Relaxed crystal structures

Sc4AlN2Cl (P63/mmc), relaxed in r2SCAN:
{"group": "P6_3/mmc", "cell": {"a": 3.275, "c": 26.826}, "sites": [["Sc", "4e", 0, 0, 0.1617], ["Sc", "4f", "1/3", "2/3", 0.0754], ["Al", "2c", "1/3", "2/3", 0.25], ["Cl", "2a", 0, 0, 0], ["N", "4f", "1/3", "2/3", 0.6145]]}

Ti4AlC2Cl (P63/mmc), relaxed in r2SCAN:
{"group": "P6_3/mmc", "cell": {"a": 3.136, "c": 25.743}, "sites": [["Ti", "4e", 0, 0, 0.1626], ["Ti", "4f", "1/3", "2/3", 0.0782], ["Al", "2c", "1/3", "2/3", 0.25], ["Cl", "2a", 0, 0, 0], ["C", "4f", "1/3", "2/3", 0.6181]]}

Ti4AlPbC2 (P63/mmc), relaxed in r2SCAN:
{"group": "P6_3/mmc", "cell": {"a": 3.142, "c": 27.631}, "sites": [["Ti", "4e", 0, 0, 0.1688], ["Ti", "4f", "1/3", "2/3", 0.0886], ["Al", "2c", "1/3", "2/3", 0.25], ["Pb", "2a", 0, 0, 0], ["C", "4f", "1/3", "2/3", 0.6275]]}

AlO2H (P63/mmc), relaxed in r2SCAN:
{"group": "P6_3/mmc", "cell": {"a": 2.849, "c": 17.331}, "sites": [["H", "2a", 0, 0, 0], ["H", "2c", "1/3", "2/3", 0.25], ["O", "4e", 0, 0, 0.0695], ["Al", "4f", "1/3", "2/3", 0.625], ["O", "4f", "1/3", "2/3", 0.1805]]}

PdAl2O4H (P63/mmc), relaxed in r2SCAN:
{"group": "P6_3/mmc", "cell": {"a": 2.839, "c": 20.617}, "sites": [["Pd", "2a", 0, 0, 0], ["H", "2c", "1/3", "2/3", 0.25], ["O", "4e", 0, 0, 0.0984], ["Al", "4f", "1/3", "2/3", 0.6446], ["O", "4f", "1/3", "2/3", 0.1916]]}

NaTiAl2B4 (P63/mmc), relaxed in r2SCAN:
{"group": "P6_3/mmc", "cell": {"a": 3.022, "c": 23.717}, "sites": [["Ti", "2a", 0, 0, 0], ["Na", "2c", "1/3", "2/3", 0.25], ["Al", "4e", 0, 0, 0.1382], ["B", "4f", "1/3", "2/3", 0.0703], ["B", "4f", "1/3", "2/3", 0.5698]]}

NaMg2AlB4 (P63/mmc), relaxed in r2SCAN:
{"group": "P6_3/mmc", "cell": {"a": 3.066, "c": 24.85}, "sites": [["Al", "2a", 0, 0, 0], ["Na", "2c", "1/3", "2/3", 0.25], ["Mg", "4e", 0, 0, 0.1342], ["B", "4f", "1/3", "2/3", 0.0632], ["B", "4f", "1/3", "2/3", 0.5632]]}

Sc2Nb2AlC2Cl (P63/mmc), relaxed in r2SCAN:
{"group": "P6_3/mmc", "cell": {"a": 3.229, "c": 26.434}, "sites": [["Nb", "4e", 0, 0, 0.1675], ["Sc", "4f", "1/3", "2/3", 0.0767], ["Al", "2c", "1/3", "2/3", 0.25], ["Cl", "2a", 0, 0, 0], ["C", "4f", "1/3", "2/3", 0.6209]]}

Sc2Nb2AlC2Cl (P63/mmc), relaxed in PBEsol:
{"group": "P6_3/mmc", "cell": {"a": 3.197, "c": 26.246}, "sites": [["Nb", "4e", 0, 0, 0.167], ["Sc", "4f", "1/3", "2/3", 0.0757], ["Al", "2c", "1/3", "2/3", 0.25], ["Cl", "2a", 0, 0, 0], ["C", "4f", "1/3", "2/3", 0.6208]]}

Sc2Ta2AlC2Cl (P63/mmc), relaxed in r2SCAN:
{"group": "P6_3/mmc", "cell": {"a": 3.207, "c": 26.457}, "sites": [["Ta", "4e", 0, 0, 0.1678], ["Sc", "4f", "1/3", "2/3", 0.0769], ["Al", "2c", "1/3", "2/3", 0.25], ["Cl", "2a", 0, 0, 0], ["C", "4f", "1/3", "2/3", 0.6218]]}

Sc2Nb2AlC2Br (P63/mmc), relaxed in r2SCAN:
{"group": "P6_3/mmc", "cell": {"a": 3.263, "c": 26.894}, "sites": [["Nb", "4e", 0, 0, 0.1696], ["Sc", "4f", "1/3", "2/3", 0.0811], ["Al", "2c", "1/3", "2/3", 0.25], ["Br", "2a", 0, 0, 0], ["C", "4f", "1/3", "2/3", 0.6241]]}

Sc2Mo2AlC2Cl (P63/mmc), relaxed in PBEsol:
{"group": "P6_3/mmc", "cell": {"a": 3.152, "c": 25.696}, "sites": [["Mo", "4e", 0, 0, 0.1683], ["Sc", "4f", "1/3", "2/3", 0.0782], ["Al", "2c", "1/3", "2/3", 0.25], ["Cl", "2a", 0, 0, 0], ["C", "4f", "1/3", "2/3", 0.6246]]}

Sc2Nb2AlC2Cl (R-3m), relaxed in r2SCAN:
{"group": "R-3m", "cell": {"a": 3.221, "c": 85.437}, "sites": [["Sc", "6c", 0, 0, 0.3506], ["C", "6c", 0, 0, 0.699], ["Nb", "6c", 0, 0, 0.0461], ["Al", "6c", 0, 0, 0.4053], ["Nb", "6c", 0, 0, 0.0978], ["C", "6c", 0, 0, 0.7783], ["Sc", "6c", 0, 0, 0.4601], ["Cl", "6c", 0, 0, 0.1469]]}

Sc2Nb2AlC2Cl (P-6m2), relaxed in r2SCAN:
{"group": "P-6m2", "cell": {"a": 3.228, "c": 13.173}, "sites": [["Cl", "1a", 0, 0, 0], ["Sc", "2h", "1/3", "2/3", 0.1518], ["C", "2i", "2/3", "1/3", 0.2414], ["Nb", "2g", 0, 0, 0.3342], ["Al", "1d", "1/3", "2/3", 0.5]]}
